Relaxed point defects in Ag2InAlSe4 (I-4)

Each is one defect in a periodic cell, named by the atoms that it adds and removes. Nearby atoms may have rearranged, and its site needn't be the most stable one. Unless it was free, the lattice is the bulk crystal's, which may come from another functional.

One Se vacancy (Ag12Al6In6Se23, charge +2), relaxed in r2SCAN+rVV10:
47
Lattice="-9.0763 3.0254 -5.6582 -3.0254 9.0763 5.6582 3.0254 9.0763 -5.6582" pbc="T T T"
Al -3.089 12.081 -8.526
Ag -5.971 9.027 -8.415
Se -7.67 13.418 -7.257
Se -7.65 7.48 -7.077
Se -4.271 10.562 -7.075
In -6.469 11.427 -6.19
Ag -2.938 8.544 -5.83
Ag -9.023 9.17 -5.576
In 0.027 12.024 -5.648
Ag -9.052 21.016 -5.632
In -6.19 5.988 -5.538
Se -1.44 10.288 -4.372
Se -7.498 16.485 -4.298
Se -4.709 7.645 -4.165
Se -7.589 4.406 -4.076
Se 1.403 7.555 -4.129
Se -7.481 10.633 -4.01
Al -0.064 9.01 -2.919
Ag -9.147 6.161 -2.821
Al -6.039 9.115 -2.827
Ag -9.148 12.339 -2.731
Ag -3.188 6.102 -2.618
Ag -2.515 11.734 -2.549
Al -6.479 15.727 -2.337
Se -4.338 16.451 -1.785
Se -10.621 10.477 -1.56
Se -4.67 4.265 -1.459
Se -7.453 7.695 -1.5
Se -1.435 7.694 -1.457
Se -4.604 10.542 -1.534
Se -1.423 13.804 -1.54
Se -1.299 1.636 -1.415
Se -7.443 13.83 -1.368
Ag -5.5 6.412 -0.416
Ag -0.106 11.997 -0.184
In -9.072 9.09 -0.021
In -3.016 9.148 0.014
Ag -5.925 12.125 0.055
In -3.048 15.049 0.052
Se -1.683 4.649 1.45
Se -7.736 10.764 1.399
Se -1.665 10.791 1.5
Se -4.415 7.598 1.557
Se -4.497 13.617 1.624
Ag -5.978 9.424 2.729
Al -3.013 6.102 2.783
Al -3.043 12.181 2.871

One Se vacancy (Ag12Al6In6Se23, charge -2), relaxed in r2SCAN+rVV10:
47
Lattice="-9.0763 3.0254 -5.6582 -3.0254 9.0763 5.6582 3.0254 9.0763 -5.6582" pbc="T T T"
Ag -6.034 8.874 -8.63
Ag -6.069 15.01 -8.314
Se -4.382 10.547 -7.414
Se -7.671 7.4 -7.155
Se -7.557 13.295 -6.981
Ag -9.043 3.079 -5.65
In -5.961 6.007 -5.738
In -0.054 12.062 -5.611
Ag -3.087 9.36 -5.464
In -5.456 12.126 -5.419
Ag -3.846 14.896 -4.862
Se -7.342 4.448 -4.165
Se -4.636 7.603 -4.163
Se -7.369 10.384 -4.2
Se -7.283 16.442 -4.247
Se 1.445 7.65 -4.148
Se -1.38 10.616 -3.929
Ag -4.174 12.965 -3.002
Al -5.949 2.936 -2.874
Ag -8.959 12.063 -2.932
Al -0.028 15.101 -2.869
Al -5.609 15.208 -2.887
Al -6.09 8.977 -2.816
Al 0.069 9.099 -2.784
Ag -3.142 5.913 -2.711
Se -4.516 10.464 -1.712
Se -7.356 13.85 -1.692
Se -1.561 13.703 -1.635
Se -1.466 1.63 -1.531
Se -1.423 7.643 -1.545
Se -10.686 10.465 -1.549
Se -4.803 4.394 -1.315
Se -7.369 7.545 -1.329
Se -4.653 16.755 -1.279
Ag -5.871 12.204 -0.283
Ag 0.036 12.151 -0.2
In -3.007 9.083 -0.059
Ag -0.039 6.038 0.033
In -9.046 9.091 -0.037
In -2.998 15.199 -0.041
Se -4.43 7.364 1.333
Se -7.53 10.75 1.32
Se -1.607 4.557 1.549
Se -1.62 10.697 1.451
Se -4.401 13.556 1.479
Ag -6.051 8.969 2.727
Al -3.038 12.083 2.799

One Se vacancy (Ag12Al6In6Se23, charge +1, atomic moments summing to 0.6 μB), loosely relaxed in r2SCAN+rVV10:
47
Lattice="-9.0763 3.0254 -5.6582 -3.0254 9.0763 5.6582 3.0254 9.0763 -5.6582" pbc="T T T"
Al -3.054 12.029 -8.524
Ag -6.156 15.238 -8.454
Ag -5.906 8.969 -8.447
Se -7.673 13.444 -7.231
Se -7.66 7.459 -7.056
Se -4.231 10.59 -7.073
In -6.76 11.066 -6.419
Ag -2.957 8.574 -5.901
In 0.026 12.041 -5.648
Ag -9.053 21.033 -5.587
In -6.196 5.978 -5.498
Ag -8.942 9.242 -5.513
Se -1.449 10.287 -4.403
Se -7.488 16.449 -4.353
Se -4.72 7.682 -4.167
Se 1.395 7.557 -4.112
Se -7.571 4.398 -4.029
Se -7.431 10.709 -3.878
Al -0.044 9.086 -2.907
Al -6.072 9.118 -2.789
Ag -3.142 6.181 -2.657
Ag -9.155 12.336 -2.684
Ag -2.511 11.691 -2.535
Al -6.572 15.879 -2.273
Se -4.336 16.412 -1.82
Se -1.45 13.807 -1.571
Se -4.589 4.279 -1.542
Se -7.429 7.635 -1.467
Se -10.649 10.469 -1.526
Se -4.591 10.515 -1.495
Se -1.317 1.616 -1.413
Se -1.405 7.724 -1.447
Se -7.455 13.895 -1.372
Ag -5.463 6.35 -0.389
Ag -0.156 11.984 -0.227
In -9.055 9.072 -0.037
In -2.997 9.142 0.037
Ag -5.909 12.197 -0.004
In -3.042 15.074 0.044
Se -7.7 10.783 1.325
Se -1.66 4.681 1.422
Se -1.655 10.79 1.526
Se -4.411 7.598 1.569
Se -4.472 13.62 1.623
Ag -6.034 9.413 2.748
Al -3.005 6.096 2.785
Al -3.047 12.167 2.89

One Se vacancy (Ag12Al6In6Se23, charge -1, atomic moments summing to 0.6 μB), relaxed in r2SCAN+rVV10:
47
Lattice="-9.0763 3.0254 -5.6582 -3.0254 9.0763 5.6582 3.0254 9.0763 -5.6582" pbc="T T T"
Ag -5.949 8.94 -8.548
Ag -6.016 15.07 -8.377
Se -7.623 7.394 -7.163
Se -4.4 10.636 -7.242
Se -7.544 13.388 -7.006
In -5.914 5.997 -5.753
Ag -9.061 3.08 -5.649
Ag -9.067 9.045 -5.638
In -0.052 12.077 -5.594
Ag -2.971 9.262 -5.498
In -5.617 12.216 -5.425
Ag -3.825 14.734 -5.052
Se -7.291 16.448 -4.261
Se -7.346 4.458 -4.189
Se -4.599 7.596 -4.171
Se -7.326 10.43 -4.226
Se 1.46 7.633 -4.132
Se -1.369 10.597 -3.929
Ag -4.053 12.904 -3.066
Al -5.676 15.133 -2.962
Ag -9.007 12.03 -2.941
Al -0.071 15.104 -2.889
Al -5.991 2.991 -2.825
Al -6.036 9.001 -2.838
Al 0.088 9.085 -2.768
Ag -3.134 5.921 -2.668
Se -4.514 10.493 -1.696
Se -1.616 13.689 -1.657
Se -7.331 13.77 -1.708
Se -1.473 1.65 -1.513
Se -1.398 7.65 -1.513
Se -10.728 10.459 -1.55
Se -7.363 7.603 -1.358
Se -4.634 16.651 -1.397
Se -4.828 4.436 -1.266
Ag -5.904 12.154 -0.191
In -9.055 9.116 -0.055
In -3.025 9.071 -0.056
Ag -0.04 12.153 -0.145
In -3.007 15.181 -0.005
Se -4.484 7.359 1.315
Se -7.598 10.749 1.395
Se -1.613 4.591 1.54
Se -1.641 10.679 1.466
Se -4.418 13.556 1.511
Ag -6.023 9.012 2.735
Al -3.035 12.091 2.817

One Al vacancy (Ag12Al5In6Se24, charge -3), relaxed in r2SCAN+rVV10:
47
Lattice="-9.0763 3.0254 -5.6582 -3.0254 9.0763 5.6582 3.0254 9.0763 -5.6582" pbc="T T T"
Ag -6.036 12.074 -11.285
Ag -6 8.875 -8.708
Al -3.031 12.037 -8.491
Ag -6.091 15.137 -8.335
Se -4.448 10.625 -7.195
Se -7.675 7.418 -7.128
Se -7.681 13.459 -7.025
Ag -2.865 8.961 -5.758
In -6.009 5.91 -5.718
In -0.006 12.091 -5.668
Ag -9.063 9.099 -5.646
In -5.868 12.12 -5.596
In -6.177 18.111 -5.602
Ag -3.119 14.937 -5.542
Ag -9.005 15.358 -5.511
Se -4.705 7.671 -4.217
Se -7.422 10.509 -4.168
Se -7.467 4.45 -4.085
Se 1.405 7.634 -4.098
Se -1.362 10.473 -4.149
Se -4.825 13.762 -4.03
Se -7.21 16.451 -4.046
Ag -3.076 12.183 -3.029
Ag -3.028 6.052 -2.942
Al -6.069 9.062 -2.831
Al 0.045 9.087 -2.778
Al -0.044 15.138 -2.843
Ag -8.941 12.188 -2.642
Ag -3.142 18.117 -2.63
Se -10.681 10.489 -1.564
Se -7.395 13.958 -1.635
Se -4.702 16.346 -1.633
Se -1.405 1.638 -1.508
Se -4.626 4.404 -1.521
Se -1.45 7.693 -1.507
Se -4.648 10.494 -1.51
Se -1.427 13.741 -1.502
Se -7.448 7.711 -1.433
Ag -6.234 12.233 -0.126
In -3.075 15.259 -0.086
In -3.061 9.11 -0.002
Se -4.384 13.504 1.419
Se -1.647 4.625 1.502
Se -4.455 7.478 1.472
Se -7.676 10.685 1.458
Se -1.616 10.679 1.487
Al -3.014 12.123 2.794

One Al vacancy (Ag12Al5In6Se24, charge -2, atomic moments summing to 0.7 μB), relaxed in r2SCAN+rVV10:
47
Lattice="-9.0763 3.0254 -5.6582 -3.0254 9.0763 5.6582 3.0254 9.0763 -5.6582" pbc="T T T"
Ag -6.029 12.082 -11.292
Ag -5.987 8.918 -8.609
Al -3.038 12.048 -8.489
Ag -6.087 15.143 -8.355
Se -4.451 10.651 -7.163
Se -7.659 7.411 -7.137
Se -7.698 13.484 -7.048
Ag -2.863 8.972 -5.771
In -6.001 5.912 -5.702
Ag -9.054 9.106 -5.666
In -5.931 12.147 -5.596
Ag -3.098 14.937 -5.55
In -6.12 18.067 -5.603
Ag -9.055 15.346 -5.549
Se -4.69 7.677 -4.228
Se -7.44 10.524 -4.154
Se -1.365 10.483 -4.162
Se -7.468 4.452 -4.089
Se 1.417 7.631 -4.106
Se -7.27 16.421 -4.062
Se -4.805 13.79 -4.026
Ag -3.027 6.037 -2.954
Ag -3.065 12.179 -2.964
Al -6.059 9.071 -2.852
Al 0.038 9.083 -2.796
Ag -8.992 12.189 -2.611
Ag -3.118 18.117 -2.627
Se -7.402 13.943 -1.632
Se -4.698 16.355 -1.643
Se -1.394 1.638 -1.508
Se -4.622 4.408 -1.521
Se -1.45 7.686 -1.527
Se -10.672 10.451 -1.519
Se -4.645 10.508 -1.52
Se -1.45 13.759 -1.509
Se -7.416 7.69 -1.445
Ag -6.261 12.188 -0.14
In -3.104 15.267 -0.058
In -3.016 3.021 -0.016
In -3.043 9.102 -0.012
Se -4.399 13.479 1.401
Se -1.63 4.632 1.493
Se -4.445 7.487 1.478
Se -7.683 10.664 1.483
Se -1.605 10.672 1.49
Al -3.049 6.061 2.806
Al -3.014 12.12 2.792

One In vacancy (Ag12Al6In5Se24, charge -3), relaxed in r2SCAN+rVV10:
47
Lattice="-9.0763 3.0254 -5.6582 -3.0254 9.0763 5.6582 3.0254 9.0763 -5.6582" pbc="T T T"
Ag -6.047 12.102 -11.249
Al -3.067 12.013 -8.466
Ag -5.883 9.205 -8.326
Ag -6.214 14.992 -8.317
Se -7.672 7.486 -7.153
Se -4.566 11.011 -7.04
Se -7.56 13.233 -6.999
Ag -3.208 9.214 -5.829
Ag -8.945 15.018 -5.792
In -6.039 6.065 -5.683
In -6.045 18.093 -5.677
In -0.053 12.108 -5.641
Ag -8.979 9.212 -5.457
Ag -3.118 14.979 -5.477
Se -7.156 10.602 -4.32
Se -4.931 13.586 -4.324
Se -7.408 4.484 -4.152
Se -4.655 7.658 -4.173
Se -1.448 10.487 -4.18
Se 1.363 7.655 -4.117
Se -7.469 16.563 -4.145
Ag -8.927 11.909 -2.98
Ag -3.157 12.269 -2.988
Al -6.153 9.091 -2.897
Al -5.976 15.081 -2.918
Ag -3.024 6.069 -2.813
Al 0.019 9.192 -2.77
Al 0.002 15.105 -2.822
Ag -3.055 18.131 -2.822
Se -7.502 13.762 -1.557
Se -1.425 1.651 -1.491
Se -4.632 4.417 -1.521
Se -7.456 7.62 -1.496
Se -1.402 7.682 -1.488
Se -4.612 10.426 -1.539
Se -10.679 10.466 -1.5
Se -1.424 13.715 -1.491
Se -4.685 16.526 -1.46
Ag -6.025 12.128 -0.095
In -3.017 9.081 -0.016
In -3.007 15.172 -0.013
Se -7.671 10.685 1.432
Se -1.622 4.62 1.496
Se -4.409 7.444 1.485
Se -1.612 10.665 1.515
Se -4.393 13.517 1.475
Al -2.997 12.105 2.828

One In vacancy (Ag12Al6In5Se24, charge -2, atomic moments summing to 0.7 μB), relaxed in r2SCAN+rVV10:
47
Lattice="-9.0763 3.0254 -5.6582 -3.0254 9.0763 5.6582 3.0254 9.0763 -5.6582" pbc="T T T"
Ag -6.039 12.111 -11.245
Al -3.06 12.028 -8.474
Ag -5.895 9.132 -8.352
Ag -6.179 15.055 -8.352
Se -7.68 7.479 -7.143
Se -4.595 10.97 -7.089
Se -7.575 13.32 -7.034
Ag -3.189 9.248 -5.816
In -6.034 6.07 -5.678
In -0.038 12.092 -5.654
Ag -8.986 15.062 -5.749
Ag -9.001 9.191 -5.453
Ag -3.147 14.963 -5.47
Se -7.18 10.608 -4.335
Se -4.964 13.57 -4.321
Se -4.639 7.676 -4.182
Se -1.435 10.493 -4.154
Se -7.433 16.551 -4.156
Se -7.406 4.49 -4.144
Se 1.388 7.639 -4.116
Ag -8.941 11.9 -2.968
Ag -3.164 12.268 -3.006
Al -6.127 9.11 -2.907
Al -5.977 15.076 -2.88
Ag -3.04 6.065 -2.814
Al 0.03 9.139 -2.779
Al 0.002 15.111 -2.819
Ag -3.038 18.119 -2.831
Se -1.419 1.636 -1.493
Se -4.642 4.414 -1.5
Se -7.427 7.635 -1.489
Se -1.398 7.67 -1.482
Se -4.602 10.449 -1.546
Se -10.682 10.465 -1.492
Se -1.442 13.708 -1.507
Se -7.509 13.754 -1.55
Se -4.677 16.542 -1.45
Ag -6.031 12.127 -0.088
In -9.049 9.039 -0.023
In -3.018 9.084 -0.019
In -3.02 15.159 0.003
Se -7.661 10.687 1.45
Se -1.628 4.614 1.502
Se -4.409 7.43 1.467
Se -1.609 10.656 1.52
Se -4.403 13.512 1.486
Al -2.998 12.1 2.83

One interstitial Se atom (Ag12Al6In6Se25, charge -2), loosely relaxed in r2SCAN+rVV10:
49
Lattice="-9.0763 3.0254 -5.6582 -3.0254 9.0763 5.6582 3.0254 9.0763 -5.6582" pbc="T T T"
Ag -6.214 10.275 -8.524
Al -2.836 11.904 -8.44
Se -7.64 13.638 -7.191
Se -4.239 10.622 -6.982
Ag -8.077 9.177 -6.605
Se -8.403 6.635 -6.019
In -6.02 12.151 -5.783
In -6.01 5.874 -5.613
Ag -2.761 8.869 -5.574
In 0.064 12.024 -5.625
Ag -9.022 15.176 -5.466
Se 1.144 8.223 -4.545
Se -7.405 10.448 -4.362
Se -4.654 13.737 -4.255
Se -4.608 7.557 -4.203
Se -1.553 10.658 -4.079
Se -7.287 16.649 -4.102
Se -7.275 4.201 -4.011
Ag -9.19 6.089 -3.219
Ag -9.177 11.958 -3.067
Al -6.038 9.014 -2.973
Al -6.001 15.124 -2.854
Al -0.093 9.25 -2.819
Al -0.165 15.092 -2.847
Ag -2.909 6.123 -2.719
Ag -3.2 12.224 -2.722
Ag -3.308 17.998 -2.703
Se -1.597 1.528 -1.67
Se -7.499 7.603 -1.721
Se -7.594 13.699 -1.711
Se -10.705 10.38 -1.556
Se -4.54 4.332 -1.507
Se -4.673 10.354 -1.542
Se -1.273 7.71 -1.41
Se -1.441 13.684 -1.439
Se -4.534 16.191 -1.332
Ag -6.025 6.036 -0.164
Ag -6.145 12.129 -0.204
Ag -11.881 12.311 -0.234
In -9.017 8.984 -0.124
In -3.063 8.987 0.029
In -2.841 14.912 0.436
Se -1.791 4.858 1.336
Se -7.594 10.569 1.37
Se -4.578 7.477 1.503
Se -1.763 10.669 1.486
Se -4.675 13.384 1.513
Se -1.342 13.984 2.432
Al -3.027 12.248 2.951

One interstitial Se atom (Ag12Al6In6Se25, charge -1, atomic moments summing to 0.7 μB), loosely relaxed in r2SCAN+rVV10:
49
Lattice="-9.0763 3.0254 -5.6582 -3.0254 9.0763 5.6582 3.0254 9.0763 -5.6582" pbc="T T T"
Ag -6.15 10.301 -8.657
Al -2.88 11.948 -8.436
Se -7.635 13.658 -7.205
Se -4.285 10.659 -6.997
Ag -8.039 9.27 -6.666
Se -8.356 6.754 -6.113
In -6.037 12.188 -5.753
In -5.968 5.885 -5.628
Ag -2.775 8.903 -5.608
In 0.022 12.035 -5.638
Ag -9.004 15.164 -5.444
Se 1.091 8.19 -4.539
Se -7.414 10.445 -4.363
Se -4.607 7.583 -4.221
Se -4.651 13.746 -4.23
Se -7.308 4.241 -4.071
Se -1.579 10.676 -4.085
Se -7.3 16.667 -4.084
Ag -9.137 6.07 -3.293
Se -10.369 16.947 -3.147
Al -6.046 9.014 -2.962
Ag -9.173 11.932 -3.034
Ag -2.932 6.122 -2.752
Al -0.115 9.283 -2.815
Al -6.01 15.131 -2.84
Al -0.141 15.06 -2.807
Ag -3.204 12.233 -2.681
Ag -3.287 18.007 -2.711
Se -7.502 7.595 -1.713
Se -7.588 13.684 -1.71
Se -1.568 1.507 -1.612
Se -4.563 4.366 -1.515
Se -4.665 10.342 -1.532
Se -10.686 10.355 -1.541
Se -1.278 7.705 -1.439
Se -1.442 13.674 -1.379
Se -4.542 16.207 -1.332
Ag -6.15 12.104 -0.204
Ag -11.911 12.216 -0.196
Ag -6.035 6.059 -0.136
In -8.993 8.982 -0.101
In -3.067 8.955 0.03
In -2.885 14.903 0.443
Se -1.772 4.805 1.36
Se -7.616 10.598 1.404
Se -4.545 7.447 1.534
Se -1.737 10.632 1.473
Se -4.666 13.355 1.528
Al -3.049 12.144 2.901

One interstitial Al atom (Ag12Al7In6Se24, charge +3), relaxed in r2SCAN+rVV10:
49
Lattice="-9.0763 3.0254 -5.6582 -3.0254 9.0763 5.6582 3.0254 9.0763 -5.6582" pbc="T T T"
Ag -6.098 9.1 -8.596
Al -3.214 12.107 -8.535
Ag -6.134 15.078 -8.512
Se -4.537 10.711 -7.197
Se -7.584 7.468 -7.143
Se -7.714 13.535 -7.134
In -5.975 6.053 -5.7
In -6.099 12.132 -5.688
Ag -8.95 9.059 -5.607
Ag -3.122 9.193 -5.644
Ag -9.074 15.168 -5.569
Ag -3.102 15.347 -5.491
Ag -8.912 20.842 -5.419
In -0.033 12.086 -5.349
Se -7.487 4.501 -4.245
Se -4.616 7.639 -4.181
Se -4.621 13.695 -4.225
Se -7.403 16.595 -4.165
Se 1.268 7.653 -4.149
Se -7.389 10.513 -4.147
Se -1.506 10.474 -4.071
Al -3.033 3.009 -3.024
Al -5.994 9.08 -2.875
Al -6.03 15.095 -2.907
Ag -3.096 17.949 -2.87
Ag -2.963 6.22 -2.79
Al -0.054 9.094 -2.765
Ag -9.003 12.105 -2.829
Al 0 15.12 -2.79
Ag -3.109 12.151 -2.745
Se -1.564 1.729 -1.576
Se -4.53 4.291 -1.603
Se -7.401 7.582 -1.639
Se -4.625 10.433 -1.459
Se -10.614 10.468 -1.534
Se -7.419 13.726 -1.525
Se -1.425 13.726 -1.469
Se -4.786 16.566 -1.482
Se -1.353 7.663 -1.39
In -9.087 8.861 -0.225
In -3.012 15.286 -0.199
In -2.974 9.093 0.002
Ag -6.02 12.109 -0.04
Se -1.599 4.699 1.502
Se -4.342 7.489 1.512
Se -7.749 10.694 1.488
Se -1.585 10.653 1.528
Se -4.356 13.515 1.549
Al -2.865 12.1 2.858

One interstitial In atom (Ag12Al6In7Se24, charge +3), relaxed in r2SCAN+rVV10:
49
Lattice="-9.0763 3.0254 -5.6582 -3.0254 9.0763 5.6582 3.0254 9.0763 -5.6582" pbc="T T T"
Ag -6.022 9.192 -8.631
Ag -6.143 15.108 -8.506
Al -3.061 12.156 -8.425
Se -4.477 10.732 -7.178
Se -7.46 7.612 -7.067
Se -7.689 13.52 -7.108
In -6.05 12.125 -5.664
In -6.141 18.046 -5.737
In -5.968 6.113 -5.552
Ag -3.073 9.223 -5.617
In -0.13 12.164 -5.605
Ag -3.125 15.219 -5.526
Ag -8.91 9.051 -5.423
Se 1.446 7.732 -4.297
Se -7.483 16.505 -4.154
Se -7.42 4.501 -4.143
Se -4.609 7.757 -4.079
Se -1.407 10.5 -4.102
Se -4.664 13.683 -4.104
Se -7.424 10.636 -4.026
Ag -3.56 17.404 -3.422
Al 0.106 9.102 -2.896
Al -6.11 9.092 -2.797
Ag -3.089 12.051 -2.764
Ag -9.24 12.221 -2.843
Al -6.111 15.07 -2.814
Al 0.006 15.099 -2.771
Ag -3.083 6.106 -2.728
Se -1.139 7.506 -1.594
Se -1.341 1.788 -1.452
Se -7.502 7.642 -1.524
Se -10.689 10.475 -1.508
Se -7.554 13.708 -1.474
Se -1.469 13.729 -1.521
Se -4.7 4.492 -1.443
Se -4.802 16.486 -1.394
Se -4.636 10.429 -1.331
In -2.724 8.942 -0.32
In -3.001 15.192 -0.06
Ag -0.077 12.092 0.029
Ag -11.985 12.172 -0.023
Ag -6.096 12.341 0.139
Se -4.255 7.531 1.375
Se -1.672 4.662 1.478
Se -7.751 10.66 1.467
Se -1.84 10.728 1.482
In -4.838 10.401 1.626
Se -4.358 13.638 1.596
Al -2.879 12.356 3.003

One interstitial In atom (Ag12Al6In7Se24, charge +1), loosely relaxed in r2SCAN+rVV10:
49
Lattice="-9.0763 3.0254 -5.6582 -3.0254 9.0763 5.6582 3.0254 9.0763 -5.6582" pbc="T T T"
Ag -6.045 9.15 -8.487
Al -3.15 12.258 -8.442
Ag -5.927 15.109 -8.202
Se -7.635 7.579 -7.106
Se -4.489 10.803 -7.136
Se -7.693 13.558 -7.057
Ag -3.242 15.026 -5.694
In -6.09 6.136 -5.608
Ag -3.08 9.275 -5.576
In -6.123 12.114 -5.616
Ag -9.111 15.216 -5.578
Se -4.637 7.709 -4.153
Se 1.42 7.737 -4.153
Se -7.497 10.491 -4.163
Se -1.332 10.562 -4.17
Se -7.544 4.569 -4.147
Se -4.751 13.708 -4.074
Se -7.434 16.626 -4.138
Ag -2.925 16.385 -3.165
Al -6.033 9.151 -2.858
Ag -2.907 12.208 -2.897
Ag -3.003 6.144 -2.774
Al 0.043 9.155 -2.815
Ag -9.067 12.116 -2.815
Al -6.116 15.181 -2.778
Se -4.575 10.598 -1.634
Se -4.647 4.484 -1.516
Se -1.406 7.812 -1.499
Se -10.734 10.531 -1.511
Se -7.552 13.812 -1.48
Se -1.406 13.813 -1.47
Se -1.432 1.78 -1.45
Se -7.413 7.843 -1.404
Se -4.7 16.588 -1.415
Ag -5.943 12.264 -0.107
Ag -0.024 0.079 -0.016
Ag -0.136 6.094 0.012
In -9.144 9.155 -0.008
In -3.017 9.238 -0.021
In -3.033 3.174 0.054
In -3.009 15.196 0.065
Se -3.953 6.96 1.002
Se -7.926 11.009 1.321
Se -1.438 4.483 1.616
Se -1.628 10.753 1.571
Se -4.402 13.592 1.551
In -5.459 9.976 1.735
Al -2.857 5.946 2.838
Al -2.971 12.217 2.911

One interstitial In atom (Ag12Al6In7Se24, charge +2, atomic moments summing to 0.7 μB), loosely relaxed in r2SCAN+rVV10:
49
Lattice="-9.0763 3.0254 -5.6582 -3.0254 9.0763 5.6582 3.0254 9.0763 -5.6582" pbc="T T T"
Ag -6.036 9.167 -8.525
Al -3.147 12.255 -8.44
Ag -5.982 15.146 -8.312
Se -4.52 10.827 -7.153
Se -7.582 7.592 -7.102
Se -7.696 13.593 -7.09
Ag -3.183 14.974 -5.695
In -6.137 18.12 -5.698
In -6.041 6.135 -5.614
Ag -9.113 9.1 -5.579
Ag -3.135 9.312 -5.592
In -6.131 12.156 -5.627
In -0.067 12.203 -5.618
Se -7.51 4.566 -4.169
Se 1.44 7.745 -4.204
Se -1.367 10.535 -4.155
Se -4.622 7.726 -4.138
Se -7.458 10.527 -4.125
Se -4.72 13.701 -4.058
Se -7.471 16.571 -4.138
Ag -3.095 16.428 -3.245
Ag -2.991 6.176 -2.784
Al -6.042 9.124 -2.833
Al 0.082 9.153 -2.848
Ag -9.055 12.137 -2.79
Ag -2.988 12.1 -2.814
Al -6.131 15.144 -2.772
Se -4.613 4.484 -1.551
Se -1.304 7.745 -1.521
Se -10.693 10.502 -1.524
Se -4.644 10.552 -1.473
Se -1.473 13.845 -1.543
Se -1.356 1.791 -1.45
Se -7.418 7.76 -1.428
Se -7.502 13.754 -1.422
Se -4.766 16.601 -1.406
In -2.817 9.282 -0.143
Ag -12.055 12.152 -0.033
Ag -0.084 12.232 0
In -3.025 15.23 0.028
Ag -6.002 12.207 0.092
Se -4.029 7.205 1.052
Se -7.938 10.864 1.391
Se -1.539 4.54 1.55
Se -1.595 10.769 1.573
Se -4.379 13.623 1.556
In -5.463 9.991 1.901
Al -2.912 6.003 2.815
Al -2.921 12.273 2.884

Se in place of one Ag atom (Ag11Al6In6Se25, charge +1), relaxed in r2SCAN+rVV10:
48
Lattice="-9.0763 3.0254 -5.6582 -3.0254 9.0763 5.6582 3.0254 9.0763 -5.6582" pbc="T T T"
Se -6.6 14.612 -8.84
Ag -6.096 8.99 -8.497
Al -2.943 12.04 -8.448
Se -4.477 10.685 -7.22
Se -7.674 7.44 -7.079
Se -7.818 13.426 -7.116
Ag -3.044 9.083 -5.708
In -0.01 11.997 -5.68
In -6.003 6.111 -5.614
In -5.896 12.125 -5.634
Ag -9.046 9.061 -5.521
Ag -9.105 15.259 -5.549
Se -7.342 4.325 -4.206
Se 1.371 7.622 -4.151
Se -7.367 10.579 -4.187
Se -4.611 13.835 -4.226
Se -7.375 16.604 -4.175
Se -4.608 7.693 -4.122
Se -1.445 10.482 -4.15
Al -0.118 8.963 -2.892
Ag -3.049 12.199 -2.887
Ag -3.08 6.027 -2.757
Al -5.987 9.158 -2.806
Ag -9.025 12.117 -2.82
Al -6.05 15.151 -2.823
Al -0.031 15.206 -2.72
Se -7.502 7.75 -1.693
Se -1.378 1.606 -1.493
Se -10.628 10.491 -1.481
Se -4.56 10.545 -1.493
Se -7.458 13.771 -1.474
Se -1.441 13.755 -1.483
Se -4.613 16.53 -1.499
Se -4.656 4.386 -1.413
Se -1.422 7.633 -1.411
Ag -6.083 6.249 -0.147
In -8.966 9.073 -0.054
In -3.011 9.125 0.014
Ag -6.01 12.142 0.009
In -3.073 15.113 0.017
Ag -0.018 18.084 0.006
Se -1.728 4.629 1.537
Se -4.379 7.454 1.46
Se -7.613 10.672 1.488
Se -1.6 10.697 1.521
Se -4.418 13.534 1.562
Ag -6 9.052 2.815
Al -3.005 12.107 2.852

Se in place of one Ag atom (Ag11Al6In6Se25, charge +2, atomic moments summing to 0.7 μB), relaxed in r2SCAN+rVV10:
48
Lattice="-9.0763 3.0254 -5.6582 -3.0254 9.0763 5.6582 3.0254 9.0763 -5.6582" pbc="T T T"
Ag -6.024 8.996 -8.56
Al -3.002 12.037 -8.498
Ag -6.078 15.125 -8.467
Se -7.673 7.469 -7.167
Se -4.497 10.698 -7.225
Se -7.664 13.493 -7.136
In -5.943 6.124 -5.795
Ag -3.065 9.106 -5.71
In -6.046 12.096 -5.667
Ag -9.068 9.13 -5.645
In -0.112 12.212 -5.606
Ag -3.022 15.185 -5.593
Se 2.577 9.633 -5.254
Se 1.363 7.635 -4.191
Se -4.619 7.651 -4.183
Se -7.426 10.493 -4.155
Se -1.411 10.475 -4.198
Se -4.609 13.663 -4.175
Se -7.399 16.501 -4.209
Se -7.318 4.569 -4.14
Al -6.039 9.046 -2.857
Al -6.022 15.083 -2.881
Ag -3.082 18.021 -2.906
Ag -3.033 6.022 -2.827
Al -0.02 9.115 -2.81
Ag -3.038 12.03 -2.823
Ag -9.068 11.989 -2.72
Se -1.557 1.671 -1.548
Se -4.699 4.454 -1.52
Se -7.454 7.656 -1.521
Se -1.416 7.663 -1.538
Se -4.644 10.433 -1.481
Se -7.429 13.682 -1.538
Se -1.383 13.673 -1.548
Se -4.665 16.492 -1.486
Se -10.729 10.481 -1.415
In -3.037 15.029 -0.126
In -9.067 9.053 -0.049
In -3.004 9.053 -0.023
Ag -6.012 12.095 0.026
Ag -0.031 12.071 0.04
Se -1.593 4.632 1.478
Se -4.353 7.456 1.51
Se -1.59 10.596 1.533
Se -7.659 10.653 1.476
Se -4.379 13.507 1.515
Al -2.964 6.04 2.847
Al -2.934 12.086 2.778
